Relaxed point defects in Ca2CuH5 (Ama2)

Each is one defect in a periodic cell, named by the atoms that it adds and removes. Nearby atoms may have rearranged, and its site needn't be the most stable one. Unless it was free, the lattice is the bulk crystal's, which may come from another functional.

Ca in place of one H atom (Ca25Cu12H59, charge +2, atomic moments summing to 0.4 μB), loosely relaxed in r2SCAN+rVV10:
96
Lattice="-6.8087 6.1272 6.5407 -6.8087 -6.1272 6.5407 6.8087 6.1272 6.5407" pbc="T T T"
H -1.115 -0.244 1.424
Cu -1.403 1.195 2.077
H -1.542 1.23 3.646
Ca -1.576 3.472 4.177
Ca -3.374 0.042 4.368
H -0.336 2.005 5.738
H -2.918 2.064 5.667
H 1.736 4.754 5.866
H -5.161 4.97 5.884
H -3.905 -2.111 5.982
H -5.109 0.295 5.96
Ca -5.14 2.638 6.027
H 4.975 4.574 6.131
H -1.749 -0.183 6.211
H -1.594 4.524 6.21
Cu -5.148 -1.219 6.474
Cu -1.668 1.424 6.47
Ca 1.725 2.647 6.637
Ca 0.032 6.072 6.68
Ca 3.409 6.091 6.708
H -6.328 3.928 7.658
H -3.936 4.21 7.719
H -7.076 -4.043 7.929
H -5.154 -1.088 8.035
H -1.651 1.526 8.035
H -1.88 5.882 8.03
H 0.433 4.104 8.094
H 3.027 4.127 8.099
Ca -5.492 5.978 8.158
H 1.706 6.347 8.348
H -5.089 1.831 8.431
Ca -5.055 -3.232 8.535
H -1.758 -1.499 8.529
H -8.508 -1.495 8.557
H 1.697 1.591 8.594
Cu -5.065 3.425 8.639
Ca -8.357 3.654 8.63
Ca -1.842 3.677 8.558
Cu -1.931 7.361 8.606
Ca -0.044 0.083 8.718
Ca -6.842 0.155 8.733
Ca -3.411 0.166 8.682
Cu 1.724 4.802 8.764
H -3.126 2.231 9.935
H -5.228 4.463 9.931
H -3.87 -1.935 10.028
H -7.158 2.131 10.016
H -5.128 7.159 10.027
H -6.335 -1.966 10.067
H -1.924 7.39 10.169
H -10.629 -2.098 10.309
H -9.777 2.006 10.343
H 1.712 4.8 10.325
H -1.788 -0.092 10.434
H -5.114 0.282 10.392
H -0.418 1.906 10.43
H -8.518 -0.149 10.531
H 1.683 7.665 10.577
H -1.708 4.558 10.684
Ca -1.856 9.599 10.696
Cu -5.102 -1.27 10.845
Cu -8.346 1.457 10.83
Cu -1.975 1.535 10.76
H -8.542 4.564 10.753
Ca 1.709 2.67 10.859
Ca -0.06 6.15 10.877
Ca -3.407 6 11.069
Ca -5.127 2.483 11.166
Ca -6.846 6.023 11.167
Ca -0.277 0.049 12.221
H -3.084 8.114 12.225
H -0.525 8.165 12.155
H -2.074 1.516 12.334
H -8.17 1.492 12.385
H 0.43 4.099 12.39
H -6.365 4.076 12.52
H -3.847 4.058 12.48
Ca -9.987 0.027 12.562
H -1.708 5.926 12.682
H -5.096 6.366 12.694
H -11.984 1.309 12.966
Cu -1.766 7.524 12.981
H -5.102 1.486 13.088
Ca -8.544 3.57 13.074
Ca -1.671 3.574 13.09
Cu -5.087 4.813 13.166
H -9.913 1.942 14.32
H -1.769 7.643 14.545
H -2.831 1.874 14.672
H -7.354 1.987 14.685
H -5.089 4.804 14.734
Ca -5.093 2.551 15.154
Ca -3.372 6.226 15.32
H -6.489 4.209 16.874
H -5.119 6.421 17.037
Cu -5.091 4.844 17.33

Ca in place of one Cu atom (Ca25Cu11H60, charge +1), loosely relaxed in r2SCAN+rVV10:
96
Lattice="-6.8087 6.1272 6.5407 -6.8087 -6.1272 6.5407 6.8087 6.1272 6.5407" pbc="T T T"
H -1.655 -0.237 1.637
Cu -1.61 1.301 2.11
H -1.526 1.351 3.666
Ca -1.603 3.562 4.238
Ca -3.35 -0.047 4.297
H -2.933 1.947 5.587
H -3.836 -2.028 5.687
H -0.409 2.013 5.791
H 1.702 4.775 5.808
H -5.106 0.182 5.949
Ca -5.106 2.473 5.95
H -5.106 4.781 6.001
H -1.727 -0.244 6.085
H -1.523 4.619 6.202
H 4.927 4.62 6.203
H -5.106 -4.569 6.262
Cu -5.106 -1.359 6.432
Cu -1.716 1.332 6.45
Ca 1.704 2.596 6.458
Ca 0.019 6.127 6.623
Ca 3.385 6.125 6.623
H -6.824 3.993 7.395
H -3.389 3.995 7.397
H -7.229 -4.11 7.835
H 0.476 4.103 7.873
H 2.929 4.103 7.873
H -5.106 -1.396 7.988
H -1.728 1.409 8.013
H -5.108 6.278 8.117
H -5.105 1.804 8.233
H -1.749 5.891 8.178
H 1.702 6.332 8.304
H -8.499 -1.51 8.536
H -1.713 -1.51 8.536
H 1.702 1.595 8.541
Ca -8.643 3.572 8.541
Ca -1.571 3.575 8.542
Ca -5.108 4.109 8.487
Ca -5.107 -3.636 8.596
Ca -6.782 0.072 8.679
Ca -3.431 0.071 8.679
Cu 1.703 4.758 8.656
Cu -1.794 7.429 8.651
Ca -0.034 0.06 8.8
H -6.34 -1.994 10.026
H -3.873 -1.995 10.027
H -7.128 2.207 10.011
H -3.083 2.206 10.01
H -9.738 2.071 10.15
H -0.473 2.07 10.151
H 1.703 4.712 10.205
H -1.876 7.478 10.207
H -10.647 -2.121 10.381
H -8.426 -0.12 10.412
H -1.785 -0.12 10.413
H -5.106 0.291 10.365
H -5.105 4.675 10.48
H 1.702 7.565 10.546
H -8.424 4.574 10.623
H -1.79 4.574 10.624
H -5.106 7.605 10.681
Cu -5.106 -1.283 10.788
Cu -8.375 1.463 10.792
Cu -1.836 1.463 10.793
Ca 1.704 2.576 10.816
Ca -0.054 6.078 10.836
Ca -1.801 9.689 10.779
Ca -6.794 6.103 11.094
Ca -3.417 6.105 11.094
Ca -5.106 2.523 11.216
H -0.47 8.073 12.126
H 0.433 4.099 12.227
H -2.993 8.14 12.333
H -8.298 1.492 12.355
H -1.916 1.493 12.355
H -6.374 4.057 12.574
H -3.837 4.057 12.575
H -1.676 5.883 12.626
H -5.106 6.351 12.758
Ca -10.13 0.029 12.947
Ca -0.083 0.03 12.946
Cu -1.685 7.459 12.991
H -5.106 1.507 13.064
Ca -8.567 3.585 13.064
Ca -1.643 3.586 13.065
Cu -5.106 4.81 13.222
H -9.792 2.018 14.377
H -7.27 2.007 14.607
H -2.943 2.007 14.609
H -1.674 7.536 14.554
H -5.106 4.796 14.796
Ca -5.108 2.572 15.193
Ca -3.37 6.189 15.34
H -6.376 4.007 16.923
H -5.105 6.374 17.044
Cu -5.106 4.838 17.442

Cu in place of one H atom (Ca24Cu13H59, charge +2), relaxed in r2SCAN+rVV10:
96
Lattice="-6.8087 6.1272 6.5407 -6.8087 -6.1272 6.5407 6.8087 6.1272 6.5407" pbc="T T T"
H -1.669 -0.234 1.787
Cu -1.778 1.352 2.104
H -1.904 1.467 3.657
H -1.779 -1.591 4.105
Ca -0.133 -0.018 4.185
Ca -1.624 3.606 4.336
Ca -3.437 -0.029 4.475
H -0.385 1.969 5.619
H -3.851 -2.048 5.794
H -2.93 2.036 5.903
H -5.171 4.711 5.857
H 1.483 4.884 5.903
H -1.674 -0.231 6.02
H -5.191 0.199 6.093
Cu -1.588 1.316 6.442
Ca -5.151 2.514 6.436
H -1.634 4.624 6.426
Cu -5.129 -1.353 6.497
Ca 3.415 6.085 6.505
Ca -6.832 -6.089 6.579
Ca 1.48 2.755 6.681
Ca -0.076 6.265 6.821
H -6.451 4.012 7.802
H -7.266 -4.131 7.978
H -1.49 1.338 7.994
H 2.923 4.138 7.973
H -5.002 -1.393 8.066
H -3.873 4.05 8.054
H 0.371 4.254 8.099
H 1.765 6.418 8.227
H -5.133 6.295 8.296
H -5.093 1.465 8.438
Ca -5.103 -3.581 8.461
H -8.512 -1.583 8.461
Ca -3.31 -0.004 8.642
Ca -8.564 3.506 8.591
Ca -1.692 3.472 8.603
Cu -5.241 4.705 8.575
H -1.921 5.93 8.558
Ca -6.786 -0.075 8.697
Cu 1.725 4.884 8.737
H -0.44 8.034 8.68
Cu -1.98 7.549 8.781
H -6.345 -2.091 10.036
H -7.259 1.977 9.99
H -2.931 1.966 9.995
H -0.376 1.981 10.046
H -9.771 1.981 10.143
H -5.369 4.635 10.131
H -10.547 -1.995 10.203
H -1.641 -0.237 10.333
H 1.675 4.78 10.289
H -2.37 7.711 10.335
H -3.79 -2.286 10.362
H -8.477 -0.244 10.414
H -4.928 0.087 10.379
Ca -5.137 2.44 10.545
Ca -3.441 5.652 10.637
H -1.586 4.423 10.654
Cu -8.457 1.314 10.831
Cu -1.656 1.314 10.772
Ca 1.7 2.568 10.841
H 1.692 7.651 10.804
Ca -1.384 9.809 10.789
Cu -5.139 -1.439 10.886
Ca -0.086 6.141 10.9
H -4.983 7.474 10.876
Cu -3.713 8.444 11.027
H -3.849 3.888 11.989
H -6.446 4.292 12.103
H -0.518 8.101 12.195
H -1.719 1.369 12.332
H -8.431 1.397 12.395
H 0.404 4.047 12.408
H -1.967 5.908 12.456
H -3.068 8.582 12.554
H -1.66 10.759 12.832
H -11.92 1.52 12.852
Ca -8.472 3.583 12.917
Cu -5.156 3.906 12.933
Cu -1.874 7.461 12.889
H -5.355 2.187 13.015
Ca -1.765 3.528 12.964
Ca -10.229 -0.018 13.061
H -9.776 2.047 14.241
H -2.979 1.978 14.335
H -4.947 4.648 14.324
H -1.712 7.46 14.466
H -5.076 7.529 14.916
H -8.445 4.532 14.995
Ca -6.723 6.034 15.245
Ca -3.348 6.099 15.295
Ca -4.922 2.546 15.401
H -6.194 4.129 16.518
H -5.043 6.356 16.958
Cu -5.045 4.81 17.392

Cu in place of one H atom (Ca24Cu13H59, charge +4), relaxed in r2SCAN+rVV10:
96
Lattice="-6.8087 6.1272 6.5407 -6.8087 -6.1272 6.5407 6.8087 6.1272 6.5407" pbc="T T T"
Cu -1.627 0.61 2.338
H -0.13 1.072 2.371
H -1.694 -0.797 3.405
H -1.7 1.517 3.527
Ca -1.686 3.687 4.285
Ca -3.548 0.008 4.413
Ca -0.03 0.045 4.682
H -2.977 2.03 5.615
H -3.804 -1.997 5.73
H -0.434 2.065 5.738
H -4.803 4.684 5.754
H 1.573 4.751 5.845
H -5.393 0.131 5.89
H -1.807 -0.212 6.07
Ca -5.154 2.523 6.095
H -6.111 -2.623 6.343
H 5.03 4.545 6.269
H -1.628 4.607 6.322
Cu -5.122 -1.353 6.444
Cu -1.759 1.395 6.435
Ca 1.704 2.652 6.602
H -6.366 4.056 7.431
H -3.738 4.106 7.697
H 5.308 5.835 7.676
H -4.962 -1.059 8
H -1.682 1.45 8.002
H 0.407 4.089 7.971
H 2.972 4.144 8.024
H 1.582 6.373 8.249
H -1.728 5.95 8.277
H -8.454 -1.62 8.417
Ca -8.381 3.565 8.477
Cu -5.116 3.898 8.467
Ca -5.032 -3.241 8.555
H -1.743 -1.429 8.595
H 1.7 1.558 8.561
H -5.134 2.218 8.593
Ca -1.725 3.593 8.62
H 3.688 7.035 8.623
Cu -1.831 7.518 8.618
Ca -6.808 0.103 8.723
Cu 1.653 4.827 8.665
Ca -0.001 0.067 8.834
Cu -5.585 6.263 8.757
Ca -3.362 0.185 8.866
H -5.373 4.837 9.778
H -6.387 -1.987 10.023
H -9.724 2.165 10.031
H -5.114 7.245 10.015
H -3.863 -1.91 10.143
H -7.228 2.159 10.11
H 1.56 4.81 10.236
H -1.958 7.557 10.169
H -2.979 2.125 10.262
H -0.414 2.069 10.255
H -8.517 -0.101 10.404
H -5.14 0.296 10.432
H -1.669 -0.15 10.628
H -1.671 4.611 10.633
Ca -0.108 6.297 10.645
H 1.695 7.702 10.56
Ca 1.784 2.664 10.67
Ca -1.798 9.668 10.744
Cu -5.176 -1.291 10.83
Cu -8.5 1.483 10.811
Ca -3.402 6.074 10.915
Cu -1.716 1.443 10.96
Ca -5.149 2.596 11.009
H -0.514 8.199 12.095
H -3.847 4.139 12.322
H -6.398 4.161 12.321
H -3.058 8.165 12.252
H -8.48 1.49 12.376
H -1.683 5.971 12.471
H -1.694 1.489 12.558
H -5.041 6.414 12.608
Ca -1.59 3.749 12.779
Cu -1.728 7.514 12.919
Ca -3.462 -0.068 12.995
Ca -10.113 -0.032 13.035
H -5.038 1.594 12.981
Cu -5.102 4.841 13.045
Ca -6.829 0.066 13.139
Ca -8.526 3.596 13.164
H -12.074 0.821 13.855
H -9.83 2.101 14.349
H -1.656 7.535 14.479
H -5.171 4.793 14.596
H -7.278 2.109 14.652
Ca -5.053 2.581 15.12
Ca -3.359 6.183 15.208
H -3.766 4.103 16.437
H -6.389 4.239 16.919
H -5.07 6.422 17.167
Cu -4.912 4.803 17.284
Ca -6.802 5.869 19.081

Cu in place of one H atom (Ca24Cu13H59, charge +3, atomic moments summing to 0.7 μB), loosely relaxed in r2SCAN+rVV10:
96
Lattice="-6.8087 6.1272 6.5407 -6.8087 -6.1272 6.5407 6.8087 6.1272 6.5407" pbc="T T T"
H -1.675 -0.228 1.774
Cu -1.811 1.362 2.077
H -1.957 1.487 3.625
H -1.771 -1.586 4.102
Ca -0.164 0.022 4.144
Ca -1.634 3.601 4.336
Ca -3.441 -0.025 4.47
H -0.388 1.974 5.578
H -3.838 -2.054 5.794
H -2.924 2.06 5.899
H -5.145 4.716 5.866
H 1.51 4.838 5.866
H -1.705 -0.201 6.014
H -5.206 0.197 6.098
Cu -1.584 1.346 6.433
Ca -5.118 2.525 6.431
H -1.642 4.632 6.442
Cu -5.115 -1.353 6.487
Ca 3.439 6.042 6.495
Ca -6.829 -6.098 6.565
Ca -3.427 6.091 6.582
Ca 1.449 2.727 6.699
Ca -0.071 6.233 6.789
H -6.448 4 7.764
H -7.288 -4.141 7.953
H -1.436 1.36 7.978
H 2.918 4.123 7.959
H -4.969 -1.378 8.061
H -3.87 4.059 8.11
H 0.364 4.255 8.078
H 1.758 6.408 8.19
H -5.156 6.294 8.332
Ca -5.145 -3.563 8.416
H -8.498 -1.576 8.441
H -5.089 1.453 8.432
Ca -3.274 0.006 8.611
Ca -1.685 3.47 8.634
Ca -8.552 3.552 8.58
Cu -5.269 4.696 8.574
H -1.927 5.915 8.644
Ca -6.766 -0.101 8.681
Cu 1.718 4.878 8.717
Cu -1.957 7.531 8.87
H -0.43 7.996 9.06
H -6.35 -2.104 10.008
H -7.249 1.989 9.969
H -2.923 1.953 9.988
H -0.363 1.986 10.05
H -9.768 1.999 10.106
H -5.453 4.602 10.126
H -10.536 -1.994 10.203
H -3.77 -2.305 10.279
H -1.623 -0.236 10.3
H 1.677 4.769 10.271
H -8.444 -0.254 10.424
H -4.924 0.065 10.383
Ca -5.119 2.425 10.53
H -2.333 7.639 10.507
H -1.605 4.423 10.712
Ca -3.508 5.585 10.657
Ca -1.342 9.837 10.74
Cu -8.463 1.312 10.77
Cu -1.643 1.306 10.759
Ca 1.71 2.558 10.843
H 1.703 7.647 10.821
Cu -5.12 -1.478 10.85
Ca -0.056 6.131 10.888
H -4.967 7.469 10.867
Cu -3.715 8.463 11.006
H -3.875 3.822 12.005
H -6.44 4.517 12.197
H -0.508 8.115 12.219
H -1.717 1.337 12.318
H -8.471 1.402 12.358
H 0.419 3.994 12.474
H -2.001 5.913 12.518
H -3.054 8.711 12.532
Cu -1.955 7.501 12.736
H -1.64 10.737 12.817
H -11.892 1.51 12.863
Ca -8.437 3.626 12.875
Cu -5.182 3.932 12.946
H -5.557 2.264 13.036
Ca -1.777 3.485 12.964
H -3.014 1.954 14.283
H -4.898 4.636 14.344
H -1.785 7.488 14.328
H -9.751 2.065 14.36
H -5.043 7.518 14.918
H -8.408 4.525 14.969
Ca -6.696 6.025 15.222
Ca -3.35 6.064 15.308
Ca -4.911 2.535 15.417
H -6.16 4.144 16.518
H -5.025 6.362 16.965
Cu -5.023 4.82 17.405

Cu in place of one H atom (Ca24Cu13H59, charge +5, atomic moments summing to 0.7 μB), loosely relaxed in r2SCAN+rVV10:
96
Lattice="-6.8087 6.1272 6.5407 -6.8087 -6.1272 6.5407 6.8087 6.1272 6.5407" pbc="T T T"
Cu -1.613 0.61 2.339
H -0.108 1.029 2.331
H -1.684 -0.793 3.391
H -1.659 1.5 3.539
Ca -1.654 3.669 4.299
Ca -3.552 -0.002 4.398
Ca -0.023 0.058 4.682
H -2.983 2.021 5.6
H -3.8 -1.997 5.713
H -0.436 2.064 5.737
H -4.825 4.655 5.786
H 1.581 4.748 5.835
H -5.418 0.113 5.877
Ca -5.18 2.474 6.026
H -1.803 -0.214 6.062
H -6.099 -2.649 6.349
H -1.634 4.603 6.336
H 5.033 4.556 6.287
Cu -5.121 -1.366 6.434
Cu -1.765 1.391 6.426
Ca 1.687 2.655 6.619
Ca -0.006 6.182 6.6
H -6.437 4.001 7.441
H -3.714 4.11 7.711
H 5.28 5.835 7.674
H -4.956 -1.06 7.986
H -1.686 1.456 7.993
H 0.401 4.097 7.966
H 2.956 4.137 8.028
H -1.721 5.952 8.293
H 1.59 6.368 8.251
H -8.466 -1.619 8.439
Cu -5.132 3.891 8.364
H -5.106 2.246 8.518
Ca -8.449 3.559 8.473
Ca -5.028 -3.231 8.552
H -1.733 -1.429 8.605
H 1.703 1.546 8.589
Ca -1.706 3.589 8.629
H 3.713 7.087 8.621
Cu -1.855 7.523 8.593
Ca -6.805 0.077 8.71
Cu 1.646 4.823 8.668
Ca -0.017 0.084 8.836
Ca -3.357 0.172 8.848
Cu -5.507 6.254 8.759
H -5.326 4.869 9.704
H -6.385 -1.981 10.014
H -9.732 2.159 10.023
H -5.09 7.247 10.012
H -3.868 -1.903 10.128
H -7.231 2.205 10.089
H -2.013 7.578 10.146
H -2.99 2.13 10.229
H 1.544 4.813 10.236
H -0.421 2.062 10.27
H -5.145 0.304 10.405
H -8.532 -0.102 10.454
H 1.687 7.682 10.531
H -1.681 -0.148 10.629
H -1.69 4.615 10.647
Ca -0.122 6.3 10.612
Ca 1.779 2.678 10.671
Ca -1.818 9.681 10.748
Cu -5.177 -1.28 10.821
Cu -8.494 1.493 10.794
Cu -1.74 1.445 10.953
Ca -5.149 2.586 11.009
Ca -3.393 6.09 10.967
H -0.525 8.196 12.05
H -6.389 4.162 12.331
H -3.055 8.192 12.298
H -8.403 1.519 12.361
H -3.845 4.133 12.358
H -1.668 5.963 12.511
H -1.727 1.493 12.552
H -5.046 6.419 12.647
Ca -1.578 3.739 12.791
Cu -1.711 7.516 12.905
Ca -3.475 -0.063 12.999
Ca -10.09 -0.013 12.991
H -5.049 1.591 12.969
Cu -5.107 4.844 13.06
Ca -8.521 3.617 13.169
H -12.036 0.813 13.871
H -9.844 2.103 14.312
H -1.635 7.526 14.471
H -5.172 4.79 14.627
H -7.283 2.12 14.694
Ca -5.039 2.557 15.101
Ca -3.348 6.189 15.21
H -3.763 4.071 16.513
H -6.407 4.241 17.008
Cu -4.927 4.808 17.293
H -5.036 6.43 17.305
Ca -6.821 5.904 19.102

Cu in place of one Ca atom (Ca23Cu13H60, charge -1), relaxed in r2SCAN+rVV10:
96
Lattice="-6.8087 6.1272 6.5407 -6.8087 -6.1272 6.5407 6.8087 6.1272 6.5407" pbc="T T T"
Cu 0.333 0.661 0.955
H -1.262 -0.096 1.388
Cu -1.689 1.314 2.109
H -1.777 1.29 3.662
Ca -1.72 3.539 4.213
Ca -3.437 -0.052 4.37
H -3.853 -2.102 5.746
H -2.975 2.011 5.706
H -0.417 2.039 5.688
H -5.263 4.666 5.815
H 1.753 4.787 5.876
H -1.689 -0.226 5.987
H -5.104 0.188 6.015
H -1.751 4.577 6.255
H -5.445 -4.704 6.408
Cu -5.112 -1.375 6.447
Cu -1.687 1.338 6.41
Ca 1.749 2.582 6.436
H 4.791 4.347 6.357
Ca -5.102 2.551 6.456
Ca -3.574 6.074 6.509
H -3.852 4.139 7.88
H 0.428 4.114 7.871
H -5.13 -1.362 8.015
H -1.681 1.388 7.968
H 2.981 4.122 7.987
H -7.169 -3.945 8.2
H -6.249 3.67 8.232
H -1.757 5.925 8.184
H 1.683 6.347 8.217
H -1.726 -1.554 8.425
H -5.092 1.473 8.438
H -5.139 6.356 8.423
H -8.515 -1.534 8.478
H 1.686 1.543 8.46
Ca -8.466 3.621 8.538
Ca -1.71 3.587 8.562
Cu 1.684 4.792 8.636
Cu -1.746 7.486 8.604
Ca -3.393 0.016 8.708
Ca -0.012 -0.009 8.736
Cu -5.148 4.73 8.658
Ca -4.967 -3.457 8.751
Ca -6.824 0.013 8.765
H -3.001 2.072 9.937
H -0.474 2.053 9.981
H -9.829 2.041 10.101
H -6.355 -1.998 10.155
H -3.786 -1.978 10.152
H -7.263 2.003 10.164
H 1.636 4.686 10.2
H -5.014 4.759 10.231
H -1.728 7.58 10.166
H -8.546 -0.222 10.391
H -1.759 -0.175 10.382
H -5.092 0.24 10.39
H -8.498 4.599 10.586
H -1.689 4.586 10.617
H 1.695 7.656 10.626
Cu -1.758 1.418 10.747
H -5.047 7.705 10.714
Cu -8.572 1.339 10.829
Ca 1.59 2.482 10.831
Ca -5.089 2.568 10.759
Cu -5.081 -1.299 10.858
Ca -6.775 6.131 10.86
Ca -3.372 6.118 10.932
Ca -0.016 6.128 10.881
Ca -1.615 9.755 10.879
H -6.365 4.096 12.226
H 0.43 4.094 12.247
H -1.748 1.511 12.296
H -3.804 4.09 12.308
H -2.959 8.07 12.262
H -0.417 8.142 12.276
H -8.615 1.344 12.389
H -1.652 5.888 12.586
H -5.098 6.337 12.586
H -5.104 1.549 12.815
Ca -8.489 3.552 12.928
Ca -3.273 0.035 13.045
Ca -1.645 3.56 12.996
Cu -5.106 4.767 12.983
Cu -1.673 7.448 13.014
Ca -6.831 0.005 13.063
H -9.806 2.025 14.366
H -7.263 2.022 14.409
H -2.93 2.004 14.443
H -5.133 4.723 14.543
H -1.711 7.529 14.573
Ca -5.102 2.538 15.115
Ca -3.428 6.119 15.267
H -6.367 4.064 16.52
H -3.841 4.055 16.581
H -5.066 6.295 16.928
Cu -5.119 4.709 17.341

One H vacancy (Ca52Cu26H129, charge +1), loosely relaxed in r2SCAN+rVV10:
207
Lattice="6.8087 -6.1272 -10.9011 -6.8087 -12.2544 -4.3604 -6.8087 0 -13.0813" pbc="T T T"
Ca -5.106 -15.683 -26.55
H -6.355 -14.447 -24.83
H -3.854 -14.446 -24.829
H -2.974 -10.219 -24.778
H -5.103 -12.158 -24.479
Cu -5.104 -13.744 -24.102
H -7.184 -16.39 -22.683
H -5.109 -13.701 -22.528
H -1.707 -10.879 -22.5
H -1.695 -6.341 -22.281
H -5.105 -10.743 -22.077
H -8.5 -13.814 -22.034
Ca -1.733 -8.705 -21.928
Ca -5.105 -15.807 -21.753
Ca -6.808 -12.263 -21.793
Ca -3.403 -12.268 -21.797
H -2.982 -10.23 -20.452
H -10.644 -14.282 -20.425
H -6.373 -14.288 -20.391
H -3.836 -14.288 -20.396
H -7.237 -10.222 -20.433
H -0.44 -10.213 -20.444
H -5.119 -7.525 -20.319
H -1.726 -4.726 -20.335
H -8.507 -12.468 -20.112
H -1.703 -12.464 -20.113
H -5.105 -12.039 -20.124
H -1.755 -7.701 -19.886
H -5.109 -16.878 -19.83
Ca -8.522 -14.802 -19.712
Ca -1.69 -14.801 -19.709
Cu -11.909 -13.599 -19.699
Cu -5.103 -13.586 -19.68
Cu -8.504 -10.905 -19.704
Cu -1.709 -10.896 -19.717
Ca -5.105 -9.698 -19.72
Ca -0.098 -6.221 -19.709
Ca -3.433 -6.118 -19.615
H -3.842 -8.152 -18.251
H -6.368 -8.149 -18.263
H 0.419 -8.119 -18.272
H 1.705 -5.847 -18.274
H -2.973 -16.34 -18.24
H -1.713 -10.835 -18.153
H -2.95 -4.086 -18.242
H -5.099 -13.638 -18.121
H -8.494 -10.853 -18.142
H -1.703 -6.338 -17.977
H -5.108 -5.904 -17.93
H -8.506 -13.801 -17.674
H -1.692 -13.795 -17.672
H -5.103 -10.699 -17.683
Ca -8.474 -8.67 -17.552
Cu 1.71 -7.387 -17.606
Cu -1.698 -17.017 -17.518
Ca -5.106 -15.81 -17.514
Ca -0.012 -12.226 -17.451
Ca -1.717 -8.667 -17.538
Cu -5.109 -7.469 -17.524
Cu -1.658 -4.778 -17.55
Ca -10.185 -12.254 -17.447
Ca -6.796 -12.246 -17.426
Ca -3.399 -12.237 -17.424
H -6.367 -14.275 -16.062
H -3.845 -14.275 -16.079
H -9.768 -10.224 -16.099
H -7.229 -10.211 -16.083
H -2.966 -10.203 -16.073
H -0.428 -10.195 -16.081
H -1.715 -16.974 -15.956
H 0.442 -14.336 -15.97
H -5.109 -7.514 -15.961
H 1.703 -7.404 -16.038
H -1.655 -4.719 -15.985
H -1.692 -12.446 -15.752
H 1.699 -12.001 -15.825
H -8.523 -12.465 -15.739
H -5.103 -12.028 -15.743
H -8.518 -7.67 -15.509
H -1.704 -7.655 -15.505
H -5.106 -4.565 -15.5
Ca -1.742 -14.794 -15.361
Cu 1.691 -13.532 -15.363
H -11.92 -11.913 -15.354
Cu -8.494 -10.895 -15.356
Ca -5.098 -9.685 -15.356
Ca 1.697 -9.649 -15.384
Cu -5.099 -13.59 -15.333
Cu -1.692 -10.879 -15.347
Ca -3.407 -6.112 -15.257
Ca -6.804 -6.121 -15.248
Ca -0.019 -6.126 -15.193
Ca 3.418 -6.124 -15.194
H -0.444 -16.352 -13.917
H -2.983 -16.341 -13.902
H 0.428 -8.15 -13.902
H -6.373 -8.149 -13.887
H -3.835 -8.15 -13.894
H 2.965 -8.148 -13.892
H -7.245 -4.085 -13.87
H -2.972 -4.075 -13.891
H -0.438 -4.086 -13.864
H -5.088 -13.646 -13.772
H 1.698 -13.504 -13.79
H -8.486 -10.853 -13.794
H -1.706 -10.835 -13.783
H -5.103 -1.374 -13.772
H -8.526 -6.344 -13.576
H -1.721 -6.331 -13.563
H 5.122 -6.332 -13.553
H -5.102 -5.902 -13.566
H 1.701 -5.906 -13.537
H -1.689 -13.794 -13.318
H -5.093 -10.691 -13.313
H 1.705 -10.689 -13.325
Ca -10.116 -12.347 -13.173
Ca -8.5 -8.685 -13.186
Ca -1.712 -8.672 -13.167
Cu -5.1 -7.469 -13.162
Cu 1.691 -7.479 -13.157
Cu -8.513 -4.784 -13.161
Cu -1.719 -4.767 -13.152
Ca -5.107 -3.556 -13.18
Ca -6.779 -12.243 -13.066
Ca -3.395 -12.243 -13.059
Ca -0.014 -12.219 -13.068
H -9.836 -10.261 -11.785
H -6.366 -14.276 -11.702
H -3.831 -14.279 -11.702
H -7.262 -10.215 -11.701
H -2.962 -10.224 -11.691
H -0.427 -10.221 -11.706
H -6.387 -1.936 -11.69
H -3.837 -1.93 -11.681
H -5.103 -7.52 -11.598
H 1.687 -7.534 -11.597
H -1.717 -4.737 -11.591
H -8.512 -12.467 -11.435
H -1.676 -12.469 -11.38
H -5.101 -12.031 -11.382
H -8.517 -7.689 -11.137
H -1.709 -7.67 -11.131
H 5.099 -7.676 -11.138
H 1.693 -4.576 -11.13
H -5.109 -4.55 -11.132
Ca -1.706 -14.813 -10.999
Cu -5.096 -13.596 -10.975
Cu -8.557 -10.907 -11.012
Cu -1.688 -10.905 -10.971
Ca -5.102 -9.693 -10.998
Ca 1.695 -9.7 -11
Ca -1.678 -2.568 -11.018
Ca -6.81 -6.131 -10.889
Ca -3.408 -6.127 -10.88
Ca -0.01 -6.127 -10.875
Ca 3.388 -6.128 -10.888
Ca 6.78 -6.13 -10.907
Cu -5.118 -1.293 -10.945
H -6.372 -8.16 -9.519
H -3.838 -8.16 -9.511
H 0.427 -8.167 -9.528
H 2.955 -8.166 -9.535
H -2.971 -4.078 -9.532
H -0.434 -4.093 -9.535
H -5.108 -13.64 -9.412
H -1.694 -10.858 -9.409
H -8.558 -10.847 -9.446
H -5.111 -1.444 -9.388
H -1.712 -6.331 -9.194
H -5.111 -5.916 -9.2
H 1.699 -5.916 -9.204
H -5.108 -10.698 -8.955
H -1.647 -1.568 -8.981
Ca -1.701 -8.683 -8.811
Cu -5.106 -7.48 -8.785
Cu 1.691 -7.482 -8.8
Cu -1.706 -4.762 -8.8
Cu 5.093 -4.772 -8.816
Ca -5.111 -3.586 -8.819
Ca 1.696 -3.565 -8.817
Ca -3.402 -12.251 -8.708
Ca -6.809 -12.241 -8.713
H -7.241 -10.215 -7.351
H -3.818 -1.995 -7.377
H -2.971 -10.22 -7.336
H -5.113 -7.521 -7.218
H -1.699 -4.707 -7.238
H -5.107 -12.033 -7.022
H -1.716 -7.673 -6.77
H 1.692 -4.569 -6.779
H -5.107 -4.543 -6.783
Ca -5.104 -9.703 -6.649
Ca -1.687 -2.542 -6.632
Ca -3.397 -6.104 -6.549
Ca -0.009 -6.119 -6.53
H -2.976 -4.068 -5.166
H -0.436 -4.077 -5.167
H -3.856 -8.204 -5.062
H -1.713 -6.323 -4.854
H -5.107 -10.754 -4.586
H -1.702 -1.529 -4.597
Ca 1.702 -3.562 -4.462
Cu -1.708 -4.76 -4.445
H 0.434 -2.024 -2.977
H -1.69 -4.716 -2.881
Ca -1.698 -2.553 -2.279
Ca -3.386 -6.098 -2.176
